Relaxed point defects in SbCu5Ba4Sm2O14 (P4/mbm)

Each is one defect in a periodic cell, named by the atoms that it adds and removes. Nearby atoms may have rearranged, and its site needn't be the most stable one. Unless it was free, the lattice is the bulk crystal's, which may come from another functional.

One interstitial O atom (Ba16Cu20O57Sb4Sm8), relaxed in r2SCAN with the lattice free:
105
Lattice="5.5097 -5.5098 0 -11.0375 -0.018 0 27.5938 0.045 -23.9654" pbc="T T T"
O 23.74 -4.397 -23.962
O 29.259 -4.388 -23.957
O 20.984 -3.813 -23.958
O 26.503 -3.804 -23.961
Sb 19.311 -2.731 -23.959
Sb 24.829 -2.722 -23.959
O 23.156 -1.64 -23.958
O 28.675 -1.631 -23.961
O 20.4 -1.057 -23.962
O 25.919 -1.048 -23.957
Sb 16.556 0.024 -23.959
Sb 22.075 0.033 -23.959
O 19.312 -2.729 -22.002
O 24.828 -2.725 -22.002
O 16.558 0.025 -22.002
O 22.072 0.032 -22.002
Ba 22.07 -2.727 -21.563
Ba 27.589 -2.717 -21.571
Ba 19.315 0.028 -21.563
Ba 24.834 0.037 -21.569
Cu 19.312 -2.73 -19.516
Cu 24.828 -2.724 -19.514
Cu 16.557 0.025 -19.514
Cu 22.073 0.031 -19.516
O 17.924 -4.108 -19.376
O 20.684 -4.113 -19.361
O 23.443 -4.099 -19.35
O 26.201 -4.106 -19.36
O 15.179 -1.363 -19.38
O 20.698 -1.354 -19.359
O 17.94 -1.347 -19.36
O 23.456 -1.341 -19.361
Sm 16.552 -2.736 -17.894
Sm 22.069 -2.725 -17.869
Sm 13.796 0.02 -17.894
Sm 19.317 0.027 -17.869
O 12.413 -4.125 -16.359
O 15.172 -4.114 -16.391
O 17.931 -4.116 -16.402
O 20.691 -4.108 -16.391
O 9.653 -1.365 -16.395
O 12.414 -1.365 -16.391
O 15.172 -1.356 -16.42
O 17.929 -1.356 -16.391
Cu 13.795 -2.737 -16.216
Cu 19.316 -2.726 -16.212
Cu 11.032 0.01 -16.212
Cu 16.553 0.02 -16.216
Ba 19.289 -5.473 -14.272
Ba 16.569 -2.753 -14.272
Ba 13.763 -5.475 -14.19
Ba 11.057 -2.769 -14.19
O 8.292 -2.73 -13.769
O 13.901 -2.632 -13.77
O 5.41 -0.103 -13.77
O 11.018 -0.004 -13.769
Cu 11.085 -5.447 -11.977
O 12.41 -4.122 -11.977
Cu 13.735 -2.797 -11.977
Cu 8.278 -2.744 -11.977
Cu 11.032 0.01 -11.977
O 8.292 -2.73 -10.185
O 13.901 -2.632 -10.183
O 5.41 -0.103 -10.183
O 11.018 -0.004 -10.185
Ba 13.763 -5.475 -9.763
Ba 11.057 -2.769 -9.763
Ba 8.251 -5.491 -9.682
Ba 5.531 -2.771 -9.682
Cu 2.758 -2.755 -7.737
Cu 8.278 -2.744 -7.741
Cu -0.005 -0.008 -7.741
Cu 5.515 0.002 -7.737
O 4.134 -4.132 -7.562
O 6.894 -4.134 -7.551
O 9.653 -4.126 -7.562
O 12.413 -4.125 -7.594
O 1.376 -1.383 -7.562
O 6.892 -1.374 -7.562
O 9.653 -1.365 -7.558
O 4.134 -1.374 -7.534
Sm -0.006 -2.761 -6.084
Sm 5.514 -2.754 -6.059
Sm -2.758 -0.009 -6.084
Sm 2.758 0.002 -6.059
O -1.391 -4.149 -4.593
O 1.367 -4.135 -4.603
O 4.126 -4.142 -4.593
O 6.886 -4.126 -4.577
O -4.135 -1.383 -4.593
O -1.377 -1.39 -4.594
O 1.381 -1.377 -4.593
O 4.142 -1.381 -4.574
Cu -2.763 -2.766 -4.437
Cu 2.753 -2.76 -4.439
Cu -5.518 -0.011 -4.439
Cu -0.002 -0.005 -4.437
Ba -5.524 -2.771 -2.382
Ba -0.005 -2.763 -2.39
Ba -8.278 -0.017 -2.384
Ba -2.76 -0.008 -2.391
O -2.763 -2.765 -1.951
O 2.753 -2.761 -1.951
O -5.517 -0.011 -1.951
O -0.003 -0.004 -1.951
